Relaxed structures: Im-3m Li(100) on Fm-3m CaO(100)

5 cells of Li(100) on 5 of CaO(100), with [021] along [01-3]; the film is strained by −2.4% and −2.4% in the plane and +4.8% along its normal. The learned potential PET-MAD placed the film on the substrate, for up to three pairs of terminations. DFT then relaxed up to 6 Å on each side of the interface, with the rest of the substrate held and the rest of the film rigid, and the same atoms of each slab alone.

The interface (Ca40Li35O40), relaxed in r2SCAN+rVV10:
115
Lattice="3.3892 6.7783 0 -6.7783 3.3892 0 0 0 43.2" pbc="T T F"
Ca -1.694 1.692 6.69
O -3.39 3.386 6.721
O -0.001 3.386 6.721
Ca -5.083 5.081 6.69
Ca -1.694 5.081 6.69
Ca 1.696 5.081 6.69
O -3.39 6.775 6.721
O -0.001 6.775 6.721
O 3.389 6.775 6.721
Ca -1.694 8.47 6.69
O -1.695 1.694 9.066
Ca -6.778 3.388 9.056
Ca -3.389 3.388 9.056
Ca 0.001 3.388 9.056
O -5.085 5.084 9.066
O -1.695 5.084 9.066
O 1.694 5.084 9.066
Ca -3.389 6.777 9.056
Ca 0.001 6.777 9.056
O -1.695 8.473 9.066
O 0 0 11.448
Ca -1.695 1.695 11.448
O -3.389 3.389 11.448
O 0 3.389 11.448
Ca -5.084 5.084 11.448
Ca -1.695 5.084 11.448
Ca 1.695 5.084 11.448
O -3.389 6.778 11.448
O 0 6.778 11.448
Ca -1.695 8.473 11.448
Ca 0 0 13.844
O -1.695 1.695 13.844
Ca -3.389 3.389 13.844
Ca 0 3.389 13.844
O -5.084 5.084 13.844
O -1.695 5.084 13.844
O 1.695 5.084 13.844
Ca -3.389 6.778 13.844
Ca 0 6.778 13.844
O -1.695 8.473 13.844
O 0 0 16.241
Ca -1.695 1.695 16.241
O -3.389 3.389 16.241
O 0 3.389 16.241
Ca -5.084 5.084 16.241
Ca -1.695 5.084 16.241
Ca 1.695 5.084 16.241
O -3.389 6.778 16.241
O 0 6.778 16.241
Ca -1.695 8.473 16.241
Ca 0 0 18.637
O -1.695 1.695 18.637
Ca -3.389 3.389 18.637
Ca 0 3.389 18.637
O -5.084 5.084 18.637
O -1.695 5.084 18.637
O 1.695 5.084 18.637
Ca -3.389 6.778 18.637
Ca 0 6.778 18.637
O -1.695 8.473 18.637
O -0.008 0.011 21.022
Ca -1.694 1.691 21.028
O -3.378 3.397 21.023
O 0 3.389 21.045
Ca -5.081 5.085 21.028
Ca -1.698 5.082 21.028
Ca 1.694 5.087 21.028
O -3.4 6.77 21.021
O 0.008 6.767 21.022
Ca -1.694 8.473 20.981
O -1.694 8.472 23.228
O -1.707 1.687 23.415
Ca -3.425 3.353 23.398
Ca -0.001 3.389 23.41
O -5.077 5.072 23.414
O -1.701 5.097 23.414
O 1.708 5.089 23.414
Ca -3.354 6.814 23.392
Ca -0.035 6.813 23.394
Ca -3.353 10.131 23.396
Li -1.746 1.678 25.336
Li -5.072 5.038 25.334
Li -1.707 5.141 25.336
Li 1.747 5.092 25.334
Li -1.701 8.445 26.532
Li -0.036 3.402 27.14
Li -0.149 0.5 27.577
Li -2.935 3.586 27.56
Li 0.244 6.301 27.576
Li -3.909 6.582 27.591
Li -2.606 1.462 29.776
Li -4.805 4.14 29.8
Li -1.917 6.037 29.76
Li -4.097 8.739 29.783
Li 0.044 3.399 29.93
Li -0.305 1.028 31.693
Li -2.339 3.74 31.693
Li 0.373 5.773 31.693
Li -4.372 6.451 31.693
Li -1.661 8.484 31.693
Li -2.68 1.37 33.46
Li 0.031 3.404 33.46
Li -4.714 4.082 33.46
Li -2.003 6.115 33.46
Li -4.036 8.826 33.46
Li -0.309 1.036 35.242
Li -2.343 3.748 35.242
Li 0.369 5.781 35.242
Li -4.376 6.459 35.242
Li -1.665 8.492 35.242
Li -2.685 1.377 37.168
Li 0.026 3.411 37.168
Li -4.719 4.089 37.168
Li -2.007 6.122 37.168
Li -4.041 8.833 37.168

The strained slab of Im-3m Li(100) alone (Li35), relaxed in r2SCAN+rVV10:
35
Lattice="3.3892 6.7783 0 -6.7783 3.3892 0 0 0 24" pbc="T T F"
Li -2.674 1.359 6.291
Li 0.037 3.394 6.291
Li -4.708 4.071 6.292
Li -1.997 6.105 6.292
Li -4.03 8.817 6.295
Li -0.301 1.021 8.346
Li -2.335 3.73 8.345
Li 0.375 5.765 8.345
Li -4.369 6.441 8.346
Li -1.655 8.476 8.346
Li -2.672 1.356 10.247
Li 0.039 3.391 10.246
Li -4.706 4.067 10.246
Li -1.995 6.101 10.246
Li -4.028 8.812 10.244
Li -0.298 1.015 11.985
Li -2.332 3.726 11.985
Li 0.379 5.76 11.985
Li -4.365 6.438 11.985
Li -1.654 8.471 11.985
Li -2.674 1.357 13.752
Li 0.038 3.391 13.752
Li -4.707 4.069 13.752
Li -1.996 6.102 13.752
Li -4.029 8.813 13.752
Li -0.302 1.023 15.535
Li -2.336 3.735 15.535
Li 0.375 5.768 15.535
Li -4.37 6.446 15.535
Li -1.658 8.479 15.535
Li -2.678 1.364 17.461
Li 0.033 3.398 17.461
Li -4.712 4.075 17.461
Li -2.001 6.109 17.461
Li -4.034 8.82 17.461
